Relaxed structures: P42/mnm MgF2(100) on C2/m Zn2V2O7(111)

3 cells of MgF2(100) on 1 of Zn2V2O7(111), with [01-1] along [1-10]; the film is strained by +2.8% and −3.5% in the plane and +0.6% along its normal. The learned potential PET-MAD placed the film on the substrate, for up to three pairs of terminations. DFT then relaxed up to 6 Å on each side of the interface, with the rest of the substrate held and the rest of the film rigid, and the same atoms of each slab alone.

The interface (48 F, 24 Mg, 42 O, 12 V and 12 Zn atoms), relaxed in r2SCAN+rVV10:
138
Lattice="5.3205 0 0 -0.6845 7.7635 0 0 0 50.4" pbc="T T F"
O 0.587 5.953 6.59
O 2.264 1.523 7.145
O 4.456 3.289 7.128
Zn 0.442 7.745 7.374
V 0.058 4.717 7.633
O 4.707 0.607 7.853
V 3.659 1.906 7.984
O 1.424 4.205 8.559
O 4.368 5.544 8.655
Zn 2.53 5.826 8.828
O 1.441 7.365 9.116
O 3.326 2.218 9.682
Zn 1.708 3.328 10.43
V 1.622 0.02 10.725
O 2.696 5.199 10.68
O 0.761 1.49 10.779
O -0.23 6.61 11.158
O -0.068 3.882 11.282
V 4.156 5.142 11.539
Zn 4.247 1.879 11.588
O 2.9 0.003 11.844
O 2.899 3.301 12.218
O 3.81 5.578 13.165
O 4.494 1.112 13.539
Zn 2.46 7.062 13.688
V 2.418 3.777 13.835
O 1.359 5.101 13.954
O 1.401 2.429 14.283
O 0.759 7.52 14.612
V 0.384 1.081 14.732
Zn -0.343 5.559 14.879
O 3.629 3.746 15.028
O 3.628 7.043 15.402
O -0.097 1.557 16.349
O -0.098 4.854 16.723
Zn 3.874 3.041 16.873
V 3.147 7.519 17.02
O 2.772 1.08 17.139
O 2.13 6.171 17.468
O 2.172 3.499 17.797
V 1.113 4.823 17.916
Zn 1.071 1.538 18.063
O 4.358 7.488 18.213
O 5.041 3.022 18.587
O 0.632 5.299 19.534
O 1.329 0.642 19.958
Zn 4.617 6.702 20.128
V 4.702 3.372 20.244
O 3.638 4.671 20.468
O 3.734 1.912 20.557
O 0.869 3.276 21.044
O 2.82 7.032 20.974
V 2.611 0.719 21.063
Zn 1.849 5.145 21.247
O 0.359 6.346 22.117
O 2.084 1.197 22.654
O 4.455 3.339 22.905
Zn 0.884 2.64 23.053
O 2.031 4.323 23.134
O 4.697 0.284 23.342
V -0.197 6.845 23.657
V 3.433 3.997 24.031
Zn 3.138 0.805 24.394
O 4.345 5.485 24.577
O 0.882 7.476 24.837
O 3.204 2.646 25.062
F 0.65 2.313 25.45
F 2.119 4.923 25.7
F 3.478 7.699 25.919
Mg 0.553 0.631 26.519
Mg 2.023 3.211 26.615
Mg 3.56 5.845 26.606
F 2.115 1.392 27.417
F -0.114 6.572 27.405
F 3.661 4.032 27.469
F 4.792 1.449 28.013
F 0.966 4.002 28.041
F 2.521 6.576 28.082
Mg 3.205 0.634 28.892
Mg 4.717 3.228 28.92
Mg 0.934 5.818 28.917
F 3.146 2.43 29.779
F 4.699 5.029 29.801
F 0.926 7.627 29.782
F 3.595 7.616 30.346
F 0.491 2.443 30.359
F 2.04 5.024 30.353
Mg 0.516 0.642 31.239
Mg 2.061 3.23 31.239
Mg 3.607 5.817 31.239
F 2.07 1.432 32.127
F 3.615 4.019 32.127
F -0.16 6.607 32.127
F 4.729 1.435 32.656
F 0.954 4.023 32.656
F 2.499 6.611 32.656
Mg 3.177 0.643 33.546
Mg 4.722 3.231 33.546
Mg 0.947 5.818 33.546
F 3.17 2.439 34.438
F 4.715 5.027 34.438
F 0.94 7.615 34.438
F 0.51 2.437 34.961
F 2.055 5.025 34.961
F 3.601 7.613 34.961
Mg 0.516 0.642 35.854
Mg 2.061 3.23 35.854
Mg 3.607 5.817 35.854
F 2.07 1.432 36.742
F 3.615 4.019 36.742
F -0.16 6.607 36.742
F 4.729 1.435 37.271
F 0.954 4.023 37.271
F 2.499 6.611 37.271
Mg 3.177 0.643 38.161
Mg 4.722 3.231 38.161
Mg 0.947 5.818 38.161
F 3.156 2.443 39.045
F 4.701 5.03 39.045
F 0.926 7.618 39.045
F 0.489 2.445 39.61
F 2.035 5.032 39.61
F 3.58 7.62 39.61
Mg 0.52 0.642 40.484
Mg 2.065 3.23 40.484
Mg 3.61 5.818 40.484
F 2.113 1.416 41.342
F 3.659 4.004 41.342
F -0.116 6.591 41.342
F 4.818 1.375 41.998
F 1.043 3.963 41.998
F 2.588 6.551 41.998
Mg 3.125 0.662 42.827
Mg 4.67 3.25 42.827
Mg 0.895 5.838 42.827
F 3.368 2.279 43.801
F -0.408 4.867 43.801
F 1.138 7.455 43.801

The slab of C2/m Zn2V2O7(111) alone (42 O, 12 V and 12 Zn atoms), relaxed in r2SCAN+rVV10:
66
Lattice="5.3205 0 0 -0.6845 7.7635 0 0 0 32" pbc="T T F"
O 0.587 5.953 6.71
O 4.456 3.289 7.248
O 2.264 1.523 7.265
Zn 0.442 7.745 7.494
V 0.058 4.717 7.753
O 4.707 0.607 7.973
V 3.659 1.906 8.104
O 1.424 4.205 8.679
O 4.368 5.544 8.775
Zn 2.53 5.826 8.948
O 1.441 7.365 9.236
O 3.326 2.218 9.803
Zn 1.708 3.328 10.55
V 1.622 0.02 10.845
O 2.696 5.199 10.8
O 0.761 1.49 10.899
O -0.23 6.61 11.278
O -0.068 3.882 11.402
Zn 4.247 1.879 11.708
V 4.156 5.142 11.659
O 2.9 0.003 11.964
O 2.899 3.301 12.338
O 3.81 5.578 13.285
O 4.494 1.112 13.659
Zn 2.46 7.062 13.808
V 2.418 3.777 13.955
O 1.359 5.101 14.075
O 1.401 2.429 14.403
O 0.759 7.52 14.733
V 0.384 1.081 14.852
Zn -0.343 5.559 14.999
O 3.629 3.746 15.148
O 3.628 7.043 15.522
O -0.097 1.557 16.469
O -0.098 4.854 16.843
Zn 3.874 3.041 16.993
V 3.147 7.519 17.14
O 2.772 1.08 17.259
O 2.13 6.171 17.588
O 2.172 3.499 17.917
V 1.113 4.823 18.036
Zn 1.071 1.538 18.183
O 4.358 7.488 18.333
O 5.041 3.022 18.707
O 0.632 5.299 19.654
O 1.377 0.623 20.083
Zn 4.675 6.707 20.294
V 4.716 3.357 20.36
O 3.619 4.592 20.64
O 3.817 1.848 20.669
O 0.909 3.312 21.144
V 2.67 0.682 21.179
O 2.872 6.992 21.158
Zn 1.853 5.167 21.45
O 0.289 6.29 22.23
O 2.177 1.153 22.776
Zn 1.028 2.655 22.998
O 4.515 3.008 23.115
O 2.121 4.274 23.345
V -0.053 6.611 23.913
O 4.914 0.165 24.013
V 3.533 3.793 24.213
Zn 3.168 0.75 24.527
O 4.453 5.221 24.73
O 1.343 6.985 24.761
O 3.1 2.553 25.285

The strained slab of P42/mnm MgF2(100) alone (48 F and 24 Mg atoms), relaxed in r2SCAN+rVV10:
72
Lattice="5.3205 0 0 -0.6845 7.7635 0 0 0 32" pbc="T T F"
F 0.688 2.272 6.917
F 2.233 4.86 6.918
F 3.779 7.447 6.917
Mg 0.458 0.648 7.872
Mg 2.003 3.236 7.872
Mg 3.549 5.824 7.872
F 2.151 1.359 8.699
F 3.697 3.946 8.699
F -0.079 6.534 8.699
F 4.769 1.399 9.358
F 0.994 3.986 9.359
F 2.539 6.575 9.358
Mg 3.173 0.625 10.21
Mg 4.719 3.212 10.21
Mg 0.943 5.8 10.21
F 3.142 2.428 11.085
F 4.687 5.016 11.085
F 0.912 7.604 11.085
F 0.486 2.429 11.66
F 2.032 5.017 11.66
F 3.577 7.605 11.66
Mg 0.509 0.629 12.54
Mg 2.054 3.217 12.54
Mg 3.6 5.805 12.54
F 2.063 1.419 13.427
F 3.608 4.006 13.427
F -0.167 6.594 13.427
F 4.722 1.422 13.956
F 0.947 4.01 13.956
F 2.492 6.598 13.956
Mg 3.17 0.63 14.846
Mg 4.715 3.218 14.846
Mg 0.94 5.805 14.846
F 3.163 2.426 15.738
F 4.708 5.014 15.738
F 0.933 7.602 15.738
F 0.503 2.424 16.261
F 2.048 5.012 16.261
F 3.594 7.6 16.261
Mg 0.509 0.629 17.155
Mg 2.054 3.217 17.155
Mg 3.6 5.805 17.155
F 2.063 1.419 18.043
F 3.608 4.006 18.043
F -0.167 6.594 18.043
F 4.722 1.422 18.571
F 0.947 4.01 18.571
F 2.492 6.598 18.571
Mg 3.17 0.63 19.461
Mg 4.715 3.218 19.461
Mg 0.94 5.805 19.461
F 3.149 2.43 20.345
F 4.694 5.018 20.345
F 0.919 7.605 20.345
F 0.482 2.432 20.91
F 2.028 5.019 20.91
F 3.573 7.607 20.91
Mg 0.513 0.629 21.784
Mg 2.058 3.217 21.784
Mg 3.603 5.805 21.784
F 2.106 1.403 22.643
F 3.652 3.991 22.643
F -0.123 6.579 22.643
F 4.811 1.363 23.299
F 1.036 3.95 23.299
F 2.581 6.538 23.299
Mg 3.118 0.649 24.128
Mg 4.663 3.237 24.128
Mg 0.888 5.825 24.128
F 3.361 2.266 25.102
F -0.414 4.854 25.102
F 1.131 7.442 25.102

The interface (48 F, 24 Mg, 42 O, 12 V and 12 Zn atoms), relaxed in r2SCAN+rVV10:
138
Lattice="5.3205 0 0 -0.6845 7.7635 0 0 0 51.84" pbc="T T F"
O 0.756 4.561 6.692
O 1.735 1.514 8.006
V 0.071 4.43 8.113
O 4.079 3.23 8.171
O 4.491 5.934 8.402
Zn 0.007 7.734 8.455
O 4.215 0.572 8.593
V 3.186 1.845 8.804
O 1.369 4.319 9.306
Zn 2.774 5.769 9.256
O 1.432 7.126 9.746
O 2.917 2.035 10.529
Zn 1.691 3.466 11.12
O 3.199 5.109 11.076
O 0.4 0.819 11.364
V 0.961 7.49 11.373
O 0.294 5.975 11.913
O -0.017 3.434 12.084
Zn 4.141 1.677 12.251
V 4.32 4.858 12.298
O 2.9 0.003 12.504
O 2.899 3.301 12.878
O 3.81 5.578 13.825
O 4.494 1.112 14.199
Zn 2.46 7.062 14.348
V 2.418 3.777 14.495
O 1.359 5.101 14.614
O 1.401 2.429 14.944
O 0.759 7.52 15.272
V 0.384 1.081 15.392
Zn -0.343 5.559 15.539
O 3.629 3.746 15.688
O 3.628 7.043 16.062
O -0.097 1.557 17.009
O -0.098 4.854 17.383
Zn 3.874 3.041 17.533
V 3.147 7.519 17.68
O 2.772 1.08 17.799
O 2.13 6.171 18.128
O 2.172 3.499 18.457
V 1.113 4.823 18.576
Zn 1.071 1.538 18.723
O 4.358 7.488 18.873
O 5.041 3.022 19.247
O 0.632 5.299 20.194
O 1.318 0.745 20.604
V 4.532 3.643 20.799
Zn 4.668 6.849 20.796
O 3.519 5.032 20.96
O 3.358 2.422 21.219
V 2.566 0.965 21.753
O 3.05 7.541 21.758
Zn 1.819 5.162 21.932
O 0.406 3.471 21.977
O 0.475 6.5 22.566
O 2.109 1.357 23.378
O 2.224 4.237 23.717
Zn 0.81 2.759 23.776
V 0.371 6.671 24.301
O 4.338 2.6 24.466
O 0.136 0.222 24.734
Zn 3.588 0.772 24.773
V 3.47 4.052 24.919
O 4.72 5.287 24.907
O 1.944 6.851 24.852
O 2.651 3.821 26.315
F 3.642 0.824 26.876
F -0.054 3.324 26.915
F 1.159 6.154 27.233
Mg 1.315 4.323 27.824
Mg 4.99 1.78 27.967
Mg 2.708 6.944 27.96
F 4.4 7.687 28.716
F 1.331 2.468 28.779
F 2.924 5.139 28.76
F 3.931 2.528 29.386
F 0.233 5.045 29.409
F 1.745 7.754 29.417
Mg 3.94 4.342 30.243
Mg 0.161 6.892 30.204
Mg 2.351 1.771 30.295
F 0.776 0.945 31.12
F 2.361 3.569 31.139
F 3.906 6.149 31.117
F 3.453 0.977 31.717
F -0.304 3.544 31.697
F 1.243 6.143 31.689
Mg 5.035 1.754 32.579
Mg 1.26 4.342 32.579
Mg 2.805 6.93 32.579
F 1.268 2.544 33.466
F 2.814 5.132 33.466
F 4.359 7.72 33.466
F 3.928 2.548 33.995
F 0.152 5.136 33.995
F 1.698 7.723 33.995
Mg 2.375 1.755 34.885
Mg 3.921 4.343 34.885
Mg 0.145 6.931 34.885
F 0.823 0.964 35.778
F 2.369 3.552 35.778
F 3.914 6.139 35.778
F 3.484 0.962 36.301
F -0.291 3.55 36.301
F 1.254 6.138 36.301
Mg 5.035 1.754 37.194
Mg 1.26 4.342 37.194
Mg 2.805 6.93 37.194
F 1.268 2.544 38.082
F 2.814 5.132 38.082
F 4.359 7.72 38.082
F 3.928 2.548 38.61
F 0.152 5.136 38.61
F 1.698 7.723 38.61
Mg 2.375 1.755 39.5
Mg 3.921 4.343 39.5
Mg 0.145 6.931 39.5
F 0.809 0.967 40.384
F 2.354 3.555 40.384
F 3.9 6.143 40.384
F 3.463 0.969 40.949
F -0.312 3.557 40.949
F 1.233 6.145 40.949
Mg 5.039 1.754 41.823
Mg 1.264 4.342 41.823
Mg 2.809 6.93 41.823
F 1.312 2.528 42.682
F 2.857 5.116 42.682
F 4.403 7.704 42.682
F 4.017 2.488 43.338
F 0.242 5.076 43.338
F 1.787 7.663 43.338
Mg 2.324 1.775 44.167
Mg 3.869 4.363 44.167
Mg 0.094 6.95 44.167
F 1.021 0.803 45.141
F 2.566 3.391 45.141
F 4.112 5.979 45.141
